Relaxed structures: F-43m GaP(110) on Pnma GdGaO3(001)

2 cells of GaP(110) on 1 of GdGaO3(001), with [001] along [100]; the film is strained by +1.7% and −1.4% in the plane and −0.3% along its normal. The learned potential PET-MAD placed the film on the substrate, for up to three pairs of terminations. DFT then relaxed up to 6 Å on each side of the interface, with the rest of the substrate held and the rest of the film rigid, and the same atoms of each slab alone.

The interface (34 Ga, 14 Gd, 42 O and 20 P atoms), relaxed in r2SCAN+rVV10:
110
Lattice="5.5285 0 0 0 7.5784 0 0 0 50.4" pbc="T T F"
O 1.831 0.176 6.867
O 1.833 3.613 6.864
O 0.12 5.685 7.282
Gd 2.924 1.897 7.637
Gd 2.43 5.685 7.672
Ga 0.165 3.82 7.768
Ga 0.165 7.55 7.771
O 5.217 1.896 7.951
O 3.902 4.176 8.718
O 3.904 7.19 8.718
O 1.075 4.144 9.428
O 1.078 7.218 9.427
O 2.538 1.894 9.781
Gd 5.154 5.683 10.206
Ga 2.778 3.797 10.327
Ga 2.779 7.571 10.326
Gd 0.343 1.895 10.437
O 2.974 5.684 10.888
O 4.409 0.439 11.382
O 4.408 3.35 11.383
O 1.659 0.392 11.918
O 1.659 3.397 11.918
O 0.166 5.684 12.438
Gd 3.112 1.895 12.877
Ga 0 0 12.965
Ga 0 3.789 12.965
Gd 2.416 5.684 13.054
O 5.362 1.895 13.493
O 3.869 4.181 14.013
O 3.869 7.186 14.013
O 1.105 4.181 14.56
O 1.105 7.186 14.56
O 2.598 1.895 15.081
Gd 5.181 5.684 15.52
Ga 2.764 0 15.608
Ga 2.764 3.789 15.608
Gd 0.348 1.895 15.696
O 2.93 5.684 16.136
O 4.423 0.392 16.655
O 4.423 3.397 16.655
O 1.659 0.392 17.203
O 1.659 3.397 17.203
O 0.166 5.684 17.723
Gd 3.112 1.895 18.162
Ga 0 0 18.251
Ga 0 3.789 18.251
Gd 2.416 5.684 18.339
O 5.362 1.895 18.778
O 3.858 4.168 19.238
O 3.858 7.199 19.238
O 1.15 4.149 19.85
O 1.15 7.218 19.85
O 2.601 1.895 20.447
Gd 5.177 5.684 20.72
Ga 2.791 3.791 20.902
Ga 2.791 7.577 20.902
Gd 0.347 1.895 20.997
O 2.919 5.684 21.39
O 4.542 0.172 21.715
O 4.542 3.616 21.715
O 1.822 0.31 22.707
O 1.822 3.479 22.707
O 0.314 5.684 23.019
Ga 5.504 3.798 23.333
Ga 5.504 7.569 23.333
O 5.271 1.894 23.473
Gd 2.662 5.683 23.642
Gd 3.023 1.894 23.889
O 4.06 3.991 24.607
O 4.06 7.375 24.606
P 0.983 1.893 26.095
P 1.026 5.682 26.104
Ga 5.121 3.835 26.276
Ga 5.121 7.529 26.276
P 3.664 0.006 28.1
Ga 2.243 1.892 28.073
P 3.663 3.778 28.1
Ga 2.287 5.681 28.081
P 0.915 1.892 30.016
Ga 5.055 3.786 30.012
P 0.916 5.681 30.003
Ga 5.055 7.577 30.012
Ga 2.289 1.892 31.925
P 3.678 3.787 31.925
Ga 2.289 5.681 31.925
P 3.678 7.576 31.925
P 0.914 1.892 33.841
Ga 5.054 3.786 33.841
P 0.914 5.681 33.841
Ga 5.054 7.576 33.841
Ga 2.289 1.892 35.757
P 3.678 3.787 35.758
Ga 2.289 5.681 35.757
P 3.678 7.576 35.758
P 0.914 1.892 37.673
Ga 5.054 3.786 37.673
P 0.914 5.681 37.673
Ga 5.054 7.576 37.673
Ga 2.303 1.892 39.564
P 3.702 3.786 39.602
Ga 2.303 5.681 39.564
P 3.702 7.575 39.602
P 0.913 1.889 41.489
P 0.913 5.678 41.489
Ga 5.054 3.783 41.572
Ga 5.054 7.573 41.572
Ga 2.673 1.886 43.003
Ga 2.673 5.675 43.003
P 3.83 3.78 43.609
P 3.83 7.569 43.609

The strained slab of F-43m GaP(110) alone (20 Ga and 20 P atoms), relaxed in r2SCAN+rVV10:
40
Lattice="5.5285 0 0 0 7.5784 0 0 0 30.72" pbc="T T F"
P 1.056 1.89 6.552
P 1.055 5.679 6.553
Ga 5.429 3.785 7.16
Ga 5.43 7.575 7.161
Ga 2.286 1.892 8.585
Ga 2.286 5.68 8.586
P 3.671 3.786 8.673
P 3.671 7.574 8.673
P 0.935 1.889 10.557
Ga 5.065 3.784 10.593
P 0.934 5.678 10.557
Ga 5.066 7.573 10.594
Ga 2.288 1.884 12.485
P 3.676 3.779 12.485
Ga 2.288 5.673 12.485
P 3.676 7.568 12.485
P 0.912 1.885 14.401
Ga 5.052 3.779 14.401
P 0.912 5.674 14.401
Ga 5.052 7.568 14.401
Ga 2.288 1.884 16.317
P 3.676 3.779 16.317
Ga 2.288 5.673 16.317
P 3.676 7.568 16.317
P 0.912 1.885 18.233
Ga 5.052 3.779 18.233
P 0.912 5.674 18.233
Ga 5.052 7.568 18.233
Ga 2.301 1.884 20.124
Ga 2.301 5.673 20.124
P 3.7 3.779 20.162
P 3.7 7.568 20.162
P 0.911 1.881 22.049
P 0.911 5.67 22.049
Ga 5.052 3.776 22.132
Ga 5.052 7.565 22.132
Ga 2.672 1.878 23.562
Ga 2.672 5.668 23.562
P 3.828 3.772 24.168
P 3.828 7.562 24.168
